Relaxed point defects in YNbSe2O8 (Cmce)

Each is one defect in a periodic cell, named by the atoms that it adds and removes. Nearby atoms may have rearranged, and its site needn't be the most stable one. Unless it was free, the lattice is the bulk crystal's, which may come from another functional.

N in place of one O atom (NNb16O127Se32Y16, charge +2, atomic moments summing to 0.8 μB), loosely relaxed in r2SCAN:
192
Lattice="7.5825 -7.9638 0 -7.5825 -7.9638 0 0 0 -21.5733" pbc="T T T"
O -1.345 -9.945 -20.46
O 1.338 -9.934 -20.484
O 2.456 -5.956 -20.476
O -5.075 -5.916 -20.451
O 3.829 -11.343 -20.39
O 0.01 -7.414 -20.355
O -2.392 -5.951 -20.427
O 5.145 -5.981 -20.375
O -1.34 -1.938 -20.424
O 1.344 -1.912 -20.37
O -3.796 -11.378 -20.348
O 0.033 -15.242 -20.22
O 0.01 -12.065 -20.203
O -3.784 -8.058 -20.161
O 3.773 -8.095 -20.209
O 0.009 -4.065 -20.213
Se 0.006 -10.457 -19.54
Se -3.748 -6.453 -19.507
Se 3.742 -6.516 -19.507
Se -0.012 -2.491 -19.492
Se -0.394 -14.424 -18.803
Se -3.819 -10.797 -18.751
Se 3.836 -10.714 -18.817
Se -0.031 -6.783 -18.782
O -2.495 -11.733 -18.156
O 2.453 -11.592 -18.244
O -1.291 -7.794 -18.163
O 1.35 -7.641 -18.167
O 2.439 -3.806 -18.188
O -2.49 -3.748 -18.171
O 6.336 -7.785 -18.103
N -6.282 -6.773 -17.756
O 1.576 -13.837 -16.841
O -0.033 -11.631 -16.702
O -0.062 -3.676 -16.699
O -3.785 -7.633 -16.643
O 3.81 -7.649 -16.636
O -5.523 -9.782 -16.403
O -1.747 -13.788 -16.257
Nb 1.782 -11.518 -16.299
O 2.038 -9.712 -16.255
O -1.74 -5.824 -16.251
O -2.04 -9.806 -16.201
O 5.532 -9.799 -16.164
Nb -1.791 -7.999 -16.16
Nb 1.988 -7.678 -16.205
O 1.7 -5.761 -16.195
Nb -2.052 -4.035 -16.165
Nb 1.73 -3.859 -16.245
Nb -2.034 -11.971 -16.14
Nb -5.548 -7.977 -16.103
Nb 5.79 -7.989 -16.098
O 3.66 -12.075 -15.736
O 3.734 -3.957 -15.657
O 0.035 -7.957 -15.645
O -7.521 -7.939 -15.594
O 1.309 -11.664 -14.281
O 1.283 -3.532 -14.27
O -1.355 -11.721 -14.205
O -2.443 -7.707 -14.2
O 5.144 -7.687 -14.174
O 2.475 -7.61 -14.207
O -5.114 -7.52 -14.201
O -1.385 -3.788 -14.224
Se -0.032 -10.786 -13.601
Se 3.831 -6.744 -13.554
Se -0.126 -2.774 -13.595
Se -3.69 -6.722 -13.546
Se 0.014 -14.48 -12.827
Se -3.785 -10.495 -12.839
Se 3.781 -10.517 -12.849
Se 0.001 -6.528 -12.846
O 3.786 -4.125 -12.161
O 0.015 -0.148 -12.151
O 0.008 -8.112 -12.148
O -3.8 -4.134 -12.142
O 0.01 -11.448 -12.039
O -3.772 -7.434 -12.013
O 3.796 -7.426 -12.004
O -0.019 -3.463 -12.049
O -1.342 -13.956 -11.91
O 1.344 -13.946 -11.885
O -5.12 -9.952 -11.908
O -2.433 -9.971 -11.922
O 2.449 -9.962 -11.928
O 5.14 -9.973 -11.949
O -1.352 -5.994 -11.928
O 1.337 -5.973 -11.926
Y -1.866 -11.988 -10.72
Y 1.871 -11.981 -10.703
Y -5.653 -7.997 -10.707
Y -1.909 -8.01 -10.702
Y 1.926 -7.996 -10.717
Y 5.665 -8.003 -10.716
Y -1.872 -4.025 -10.711
Y 1.866 -4.009 -10.734
O -1.311 -10.026 -9.581
O 1.339 -10.017 -9.571
O -5.11 -6.039 -9.562
O -2.455 -6.041 -9.563
O 2.464 -6.032 -9.587
O 5.121 -6.036 -9.567
O -1.323 -2.056 -9.589
O 1.328 -2.056 -9.574
O 0.001 -12.612 -9.522
O -3.784 -8.643 -9.527
O 3.797 -8.632 -9.529
O 0.005 -4.645 -9.534
O 0.002 -15.854 -9.323
O -3.792 -11.867 -9.339
O 3.798 -11.874 -9.319
O 0.008 -7.891 -9.318
Se 0.008 -9.482 -8.622
Se -3.784 -5.498 -8.613
Se 3.786 -5.489 -8.631
Se -0.002 -1.517 -8.627
Se -0.002 -13.145 -7.894
Se -3.792 -9.18 -7.901
Se 3.796 -9.169 -7.902
Se 0.002 -5.184 -7.908
O -1.323 -12.167 -7.376
O 1.336 -12.186 -7.38
O -5.11 -8.2 -7.382
O -2.448 -8.23 -7.387
O 2.474 -8.194 -7.381
O 5.136 -8.217 -7.385
O -1.316 -4.202 -7.389
O 1.344 -4.236 -7.386
O 0.015 -8.135 -5.889
O 3.802 -4.153 -5.881
O -3.783 -4.15 -5.888
O 0.014 -0.177 -5.886
Nb -1.889 -11.932 -5.378
Nb 1.9 -11.931 -5.385
O -1.876 -10.109 -5.357
O 1.898 -10.108 -5.38
Nb -5.668 -7.95 -5.383
Nb 5.707 -7.95 -5.392
Nb -1.878 -7.949 -5.4
Nb 1.916 -7.948 -5.381
O -5.672 -6.128 -5.384
O -1.889 -6.125 -5.413
O 1.917 -6.125 -5.358
O 5.697 -6.128 -5.401
Nb -1.889 -3.966 -5.392
Nb 1.901 -3.966 -5.389
O -1.879 -2.144 -5.367
O 1.902 -2.144 -5.395
O 0.01 -12.132 -4.879
O -3.778 -8.14 -4.888
O 3.806 -8.144 -4.886
O 0.01 -4.162 -4.89
O -2.447 -12.205 -3.38
O 2.472 -12.181 -3.389
O -6.232 -8.2 -3.382
O -1.323 -8.171 -3.396
O 1.339 -8.198 -3.386
O 6.272 -8.171 -3.382
O -2.446 -4.229 -3.395
O 2.472 -4.182 -3.386
Se -0.005 -9.154 -2.885
Se -3.782 -5.184 -2.874
Se 3.781 -5.173 -2.865
Se 0.01 -1.174 -2.845
Se 3.821 -9.449 -2.175
Se 0.008 -5.473 -2.17
Se -0.005 -13.434 -2.138
Se -3.82 -9.436 -2.139
O -0.002 -11.838 -1.457
O 3.819 -7.865 -1.458
O 0.011 -3.883 -1.466
O -3.805 -7.852 -1.423
O -0.004 -8.625 -1.256
O -3.773 -4.634 -1.252
O -1.319 -13.967 -1.16
O 1.331 -13.962 -1.192
O -5.133 -9.974 -1.17
O -2.478 -9.987 -1.217
O 2.491 -9.993 -1.232
O 5.152 -9.988 -1.226
O -1.313 -6.016 -1.213
O 1.339 -6.008 -1.226
O 3.789 -4.625 -1.24
O 0.014 -0.606 -1.221
Y -1.932 -11.939 -0.07
Y 1.941 -11.941 -0.079
Y -1.866 -7.976 -0.069
Y 1.869 -7.977 -0.104
Y 5.715 -7.973 -0.062
Y -1.9 -3.989 -0.086
Y 1.918 -3.975 -0.062
Y -5.707 -7.93 -0.018
